Relaxed structures from a DFT study of the gas-phase abstraction Ir(MeCp)(chd) + OH → Ir(cyclo[C(CH2)CHCHCHCH])(chd) + H2O; chd: 1,3-cyclohexadiene

They can include metastable forms and fragments. Learned potentials proposed many of the starting structures.

The reactants' complex (12 C, 16 H, 1 Ir and 1 O atoms, doublet), relaxed in ωB97X-D3(BJ):
30
pbc="F F F"
Ir 0.073 -0.247 -0.122
C 1.448 1.366 2.947
H 0.952 1.132 3.901
H 2.455 1.755 3.167
H 0.87 2.153 2.434
C 1.514 0.164 2.066
C 2.246 0.06 0.841
H 2.95 0.802 0.463
C 2.059 -1.252 0.296
H 2.6 -1.681 -0.547
C 1.073 -1.906 1.093
H 0.716 -2.928 0.972
C 0.688 -0.993 2.129
H -0.041 -1.206 2.912
C -0.965 -1.578 -1.417
H -0.933 -2.662 -1.281
C 0.033 -0.886 -2.159
H 0.875 -1.412 -2.616
C -0.061 0.553 -2.064
H 0.804 1.113 -2.436
C -1.4 1.252 -2.225
H -1.638 1.359 -3.297
H -1.3 2.262 -1.804
C -2.498 0.477 -1.475
H -2.996 1.134 -0.748
H -3.28 0.111 -2.163
C -1.891 -0.705 -0.73
H -2.554 -1.195 -0.007
O -0.519 1.566 0.654
H -1.28 1.39 1.218
